Relaxed surfaces of FeCo2 (I4/mmm)

Miller indices refer to the conventional cell with roughly a = 2.8 Å, c = 8.5 Å. A slab's termination, or an adsorbate's site, needn't be the most stable one. Unless it was free, the lattice is the bulk crystal's, which may come from another functional.

A (103) slab (10 Co and 5 Fe atoms, net moment 32.9 μB), relaxed in r2SCAN:
15
Lattice="2.8199 0 0 -1.4099 5.9912 0 0 0 22.1372" pbc="T T F"
Fe 1.41 1.986 7.053
Co 1.41 5.973 7.134
Co 0 4.002 7.167
Co 0 2.008 9.039
Fe 1.41 0.019 9.065
Co 1.41 4.007 9.077
Co 0 0.021 11.073
Co 1.41 2.026 11.064
Fe 0 4.019 11.069
Co 1.41 0.039 13.098
Fe 0 2.028 13.073
Co 1.41 4.032 13.06
Co 1.41 2.065 15.003
Co 0 4.036 14.97
Fe 0 0.061 15.084

A (103) slab with H2O added as an adsorbate (30 Co, 15 Fe, 2 H and 1 O atoms, net moment 99.8 μB), relaxed in r2SCAN with the first 27 atoms held:
48
Lattice="-4.2298 5.9912 0 -4.2298 -5.9912 0 0 0 22.1372" pbc="T T F"
Fe -7.05 1.986 5.803
Fe -4.23 1.986 5.803
Fe -1.41 1.986 5.803
Co -7.05 -1.989 5.917
Co -4.23 -1.989 5.917
Co -1.41 -1.989 5.917
Co -5.64 -0.018 5.884
Co -2.82 -0.018 5.884
Co -4.23 5.973 5.884
Co -4.23 -3.983 7.789
Co -5.64 -1.985 7.827
Co -2.82 -1.985 7.827
Fe -7.05 0.019 7.815
Fe -4.23 0.019 7.815
Fe -1.41 0.019 7.815
Co -5.64 2.008 7.789
Co -2.82 2.008 7.789
Co -4.23 4.007 7.827
Co -4.23 -5.971 9.823
Co -5.64 -3.965 9.814
Co -2.82 -3.965 9.814
Fe -7.05 -1.972 9.819
Fe -4.23 -1.972 9.819
Fe -1.41 -1.972 9.819
Co -5.64 0.021 9.823
Co -2.82 0.021 9.823
Co -4.23 2.026 9.814
Fe -4.23 -3.976 11.837
Co -5.637 -1.96 11.811
Co -2.823 -1.96 11.811
Co -4.23 0.04 11.834
Fe -5.642 2.027 11.822
Fe -2.818 2.027 11.822
Co -4.23 4.042 11.815
Co -7.061 0.037 11.866
Co -1.399 0.037 11.866
Co -7.043 -1.955 13.707
Co -4.23 -1.954 13.724
Co -1.417 -1.956 13.707
Co -5.653 -3.911 13.758
Co -2.806 -3.912 13.758
Fe -5.625 0.058 13.809
Fe -2.835 0.058 13.81
Co -4.23 2.077 13.758
Fe -4.23 -5.929 13.985
O -4.23 5.916 16.167
H -7.685 -0.618 16.368
H -0.765 -0.634 16.367

A (103) slab with H2O added as an adsorbate (30 Co, 15 Fe, 2 H and 1 O atoms, net moment 99.9 μB), relaxed in r2SCAN with the first 27 atoms held:
48
Lattice="-4.2298 5.9912 0 -4.2298 -5.9912 0 0 0 22.1372" pbc="T T F"
Fe -7.05 1.986 5.803
Fe -4.23 1.986 5.803
Fe -1.41 1.986 5.803
Co -7.05 -1.989 5.917
Co -4.23 -1.989 5.917
Co -1.41 -1.989 5.917
Co -5.64 -0.018 5.884
Co -2.82 -0.018 5.884
Co -4.23 5.973 5.884
Co -4.23 -3.983 7.789
Co -5.64 -1.985 7.827
Co -2.82 -1.985 7.827
Fe -7.05 0.019 7.815
Fe -4.23 0.019 7.815
Fe -1.41 0.019 7.815
Co -5.64 2.008 7.789
Co -2.82 2.008 7.789
Co -4.23 4.007 7.827
Co -4.23 -5.971 9.823
Co -5.64 -3.965 9.814
Co -2.82 -3.965 9.814
Fe -7.05 -1.972 9.819
Fe -4.23 -1.972 9.819
Fe -1.41 -1.972 9.819
Co -5.64 0.021 9.823
Co -2.82 0.021 9.823
Co -4.23 2.026 9.814
Fe -4.223 -3.96 11.846
Co -5.646 -1.959 11.81
Co -2.82 -1.965 11.82
Co -4.231 0.044 11.839
Co -1.408 0.044 11.839
Fe -5.647 2.032 11.846
Fe -2.82 2.027 11.819
Co -4.224 4.032 11.81
Co -7.05 0.052 11.86
Co -7.05 -1.948 13.726
Co -4.246 -1.947 13.707
Co -1.394 -1.947 13.707
Co -5.659 -3.918 13.761
Fe -5.612 0.037 13.826
Fe -0.028 0.037 13.826
Fe -2.82 0.051 13.829
Co -4.211 2.073 13.761
Co -2.82 -3.904 13.878
O -7.049 1.92 16.065
H -3.583 -3.523 16.295
H -6.272 2.45 16.292

A (103) slab with NH3 added as an adsorbate (30 Co, 15 Fe, 3 H and 1 N atoms, net moment 99.8 μB), relaxed in r2SCAN with the first 27 atoms held:
49
Lattice="-4.2298 5.9912 0 -4.2298 -5.9912 0 0 0 22.1372" pbc="T T F"
Fe -7.05 1.986 5.803
Fe -4.23 1.986 5.803
Fe -1.41 1.986 5.803
Co -7.05 -1.989 5.917
Co -4.23 -1.989 5.917
Co -1.41 -1.989 5.917
Co -5.64 -0.018 5.884
Co -2.82 -0.018 5.884
Co -4.23 5.973 5.884
Co -4.23 -3.983 7.789
Co -5.64 -1.985 7.827
Co -2.82 -1.985 7.827
Fe -7.05 0.019 7.815
Fe -4.23 0.019 7.815
Fe -1.41 0.019 7.815
Co -5.64 2.008 7.789
Co -2.82 2.008 7.789
Co -4.23 4.007 7.827
Co -4.23 -5.971 9.823
Co -5.64 -3.965 9.814
Co -2.82 -3.965 9.814
Fe -7.05 -1.972 9.819
Fe -4.23 -1.972 9.819
Fe -1.41 -1.972 9.819
Co -5.64 0.021 9.823
Co -2.82 0.021 9.823
Co -4.23 2.026 9.814
Fe -4.23 -3.978 11.835
Co -5.636 -1.959 11.812
Co -2.823 -1.959 11.812
Co -4.23 0.041 11.832
Fe -5.641 2.029 11.821
Fe -2.819 2.029 11.821
Co -4.23 4.046 11.819
Co -7.061 0.036 11.865
Co -1.398 0.036 11.865
Co -5.654 -3.913 13.75
Co -2.805 -3.913 13.75
Co -7.043 -1.957 13.712
Co -4.23 -1.958 13.729
Co -1.417 -1.957 13.712
Fe -5.625 0.061 13.807
Fe -2.835 0.061 13.806
Co -4.23 2.074 13.76
Fe -4.23 -5.926 14.017
N -4.235 -5.908 16.156
H -4.257 -4.953 16.499
H -7.631 -0.371 16.513
H -0.82 -0.407 16.51

A (103) slab with NH3 added as an adsorbate (30 Co, 15 Fe, 3 H and 1 N atoms, net moment 99.8 μB), relaxed in r2SCAN with the first 27 atoms held:
49
Lattice="-4.2298 5.9912 0 -4.2298 -5.9912 0 0 0 22.1372" pbc="T T F"
Fe -7.05 1.986 5.803
Fe -4.23 1.986 5.803
Fe -1.41 1.986 5.803
Co -7.05 -1.989 5.917
Co -4.23 -1.989 5.917
Co -1.41 -1.989 5.917
Co -5.64 -0.018 5.884
Co -2.82 -0.018 5.884
Co -4.23 5.973 5.884
Co -4.23 -3.983 7.789
Co -5.64 -1.985 7.827
Co -2.82 -1.985 7.827
Fe -7.05 0.019 7.815
Fe -4.23 0.019 7.815
Fe -1.41 0.019 7.815
Co -5.64 2.008 7.789
Co -2.82 2.008 7.789
Co -4.23 4.007 7.827
Co -4.23 -5.971 9.823
Co -5.64 -3.965 9.814
Co -2.82 -3.965 9.814
Fe -7.05 -1.972 9.819
Fe -4.23 -1.972 9.819
Fe -1.41 -1.972 9.819
Co -5.64 0.021 9.823
Co -2.82 0.021 9.823
Co -4.23 2.026 9.814
Co -5.64 -1.967 11.826
Co -2.814 -1.96 11.811
Co -7.05 0.043 11.836
Co -4.23 0.043 11.836
Fe -5.64 2.026 11.818
Co -4.236 4.031 11.811
Fe -4.238 -3.958 11.85
Co -1.41 0.056 11.853
Fe -2.812 2.033 11.85
Co -7.07 -1.95 13.712
Co -4.21 -1.95 13.712
Co -1.41 -1.948 13.727
Co -2.796 -3.924 13.761
Fe -8.432 0.035 13.81
Fe -5.64 0.044 13.832
Fe -2.847 0.034 13.81
Co -4.254 2.067 13.761
Co -5.639 -3.908 13.921
N -1.413 1.9 16.031
H -4.826 -4.563 16.405
H -5.627 -3.131 16.364
H -2.245 1.455 16.404

A (103) slab (30 Co and 15 Fe atoms, net moment 99.9 μB), relaxed in r2SCAN with the first 27 atoms held:
45
Lattice="-4.2298 5.9912 0 -4.2298 -5.9912 0 0 0 22.1372" pbc="T T F"
Fe -7.05 1.986 5.803
Fe -4.23 1.986 5.803
Fe -1.41 1.986 5.803
Co -7.05 -1.989 5.917
Co -4.23 -1.989 5.917
Co -1.41 -1.989 5.917
Co -5.64 -0.018 5.884
Co -2.82 -0.018 5.884
Co -4.23 5.973 5.884
Co -4.23 -3.983 7.789
Co -5.64 -1.985 7.827
Co -2.82 -1.985 7.827
Fe -7.05 0.019 7.815
Fe -4.23 0.019 7.815
Fe -1.41 0.019 7.815
Co -5.64 2.008 7.789
Co -2.82 2.008 7.789
Co -4.23 4.007 7.827
Co -4.23 -5.971 9.823
Co -5.64 -3.965 9.814
Co -2.82 -3.965 9.814
Fe -7.05 -1.972 9.819
Fe -4.23 -1.972 9.819
Fe -1.41 -1.972 9.819
Co -5.64 0.021 9.823
Co -2.82 0.021 9.823
Co -4.23 2.026 9.814
Fe -4.23 -3.964 11.828
Co -5.639 -1.959 11.816
Co -2.82 -1.959 11.816
Co -4.23 0.038 11.85
Fe -5.64 2.027 11.828
Fe -2.82 2.027 11.828
Co -4.23 4.032 11.816
Co -7.05 0.038 11.85
Co -1.41 0.038 11.85
Co -7.05 -1.956 13.726
Co -4.23 -1.956 13.726
Co -1.41 -1.956 13.726
Fe -4.23 -5.933 13.838
Co -5.64 -3.923 13.761
Co -2.82 -3.923 13.761
Fe -5.64 0.059 13.839
Fe -2.819 0.059 13.838
Co -4.23 2.069 13.762
